Relaxed surfaces of CdSr4O5 (R-3m)

Miller indices refer to the conventional cell with roughly a = 3.6 Å, c = 43.8 Å. A slab's termination, or an adsorbate's site, needn't be the most stable one. Unless it was free, the lattice is the bulk crystal's, which may come from another functional.

A (1 0 -1 10) slab (5 Cd, 25 O and 20 Sr atoms), relaxed in r2SCAN:
50
Lattice="3.5988 0 0 0 17.7921 0 0 0 25.7268" pbc="T T F"
Sr 0 3.504 7.727
Sr 0 17.605 7.705
O 1.799 1.667 7.773
Sr 0 13.919 7.753
O 1.799 15.764 7.776
O 1.799 5.312 7.881
Sr 0 10.268 7.885
O 1.799 12.081 7.872
Cd 0 6.942 8.086
O 1.799 8.509 8.054
O 0 17.602 10.232
Sr 1.799 1.636 10.266
O 0 3.456 10.267
Sr 1.799 5.273 10.339
O 0 13.938 10.266
Sr 1.799 15.772 10.267
O 0 7.052 10.407
Cd 1.799 8.72 10.418
O 0 10.346 10.393
Sr 1.799 12.109 10.367
O 1.799 8.885 12.817
O 1.799 15.772 12.827
Sr 0 17.593 12.841
O 1.799 1.617 12.863
Sr 0 3.433 12.885
O 1.799 5.253 12.9
Sr 0 7.09 12.868
Cd 0 10.513 12.863
O 1.799 12.141 12.91
Sr 0 13.935 12.859
O 0 10.679 15.334
Cd 1.799 12.306 15.309
O 0 13.973 15.32
Sr 1.799 8.917 15.36
Sr 1.799 15.752 15.388
Sr 1.799 1.597 15.461
O 0 3.424 15.495
Sr 1.799 5.254 15.46
O 0 7.088 15.461
O 0 17.569 15.46
Cd 0 14.084 17.641
O 1.799 12.517 17.673
Sr 0 10.758 17.842
O 1.799 15.714 17.846
O 1.799 8.944 17.855
O 1.799 1.566 17.954
Sr 0 3.421 18.021
O 1.799 5.261 17.951
Sr 0 7.107 17.974
Sr 0 17.521 18

A (10-17) slab (8 Cd, 40 O and 32 Sr atoms), relaxed in r2SCAN:
80
Lattice="7.1976 0 0 -1.7994 16.1714 0 0 0 26.535" pbc="T T F"
Cd 0 0.625 8.333
O 1.699 1.866 8.305
O 5.499 1.866 8.305
Sr 3.599 3.326 8.305
Sr 0 3.656 8.327
O 1.825 5.258 8.64
O 5.372 5.258 8.64
Sr 3.599 6.985 8.812
Sr 0 7.06 8.821
O 1.796 8.794 9.136
O 5.4 8.793 9.137
Sr -0.004 10.579 9.325
Sr 3.602 10.562 9.316
O 1.799 12.329 9.663
O 5.397 12.349 9.654
Sr 0.055 14.118 9.869
Sr 3.545 14.114 9.866
O 5.398 15.704 10.155
O 1.799 15.9 10.332
Cd 1.961 1.45 10.581
Cd 5.236 1.448 10.58
O 3.599 3.083 10.837
O 0 3.057 10.857
Sr 1.809 4.797 11.103
Sr 5.389 4.797 11.103
O 0 6.621 11.282
O 3.599 6.61 11.353
Sr 1.807 8.399 11.6
Sr 5.391 8.4 11.602
O -0.001 10.2 11.829
O 3.6 10.199 11.826
Sr 1.803 11.967 12.139
Sr 5.395 11.987 12.117
O 0.002 13.783 12.36
O 3.597 13.784 12.359
Sr 5.398 15.589 12.619
Sr 1.8 15.571 12.706
O 1.793 1.194 12.912
O 5.404 1.194 12.912
Cd 0 2.78 13.187
Cd 3.599 2.826 13.348
O 1.805 4.412 13.623
O 5.392 4.413 13.623
Sr 0 6.206 13.829
Sr 3.599 6.189 13.916
O 1.797 7.995 14.175
O 5.4 7.993 14.176
Sr -0.003 9.81 14.396
Sr 3.602 9.79 14.418
O 1.801 11.577 14.706
O 5.397 11.578 14.709
Sr -0.008 13.379 14.935
Sr 3.607 13.378 14.933
O 5.398 15.167 15.182
O 1.799 15.157 15.253
Sr 1.79 0.809 15.432
Sr 5.408 0.809 15.432
O 0 2.523 15.698
O 3.599 2.55 15.678
Cd 1.638 4.156 15.954
Cd 5.561 4.158 15.955
O 0 5.878 16.203
O 3.6 6.074 16.38
Sr 1.744 7.659 16.666
Sr 5.452 7.663 16.669
O 0 9.448 16.872
O 3.6 9.428 16.881
Sr 1.803 11.199 17.21
Sr 5.395 11.215 17.219
O 0.003 12.984 17.399
O 3.597 12.985 17.398
Sr 1.799 14.717 17.714
Sr 5.398 14.793 17.723
O 1.774 0.348 17.895
O 5.425 0.348 17.895
Sr 3.599 1.951 18.208
Sr 0 2.28 18.23
O 1.9 3.74 18.23
O 5.297 3.74 18.23
Cd 3.598 4.981 18.202
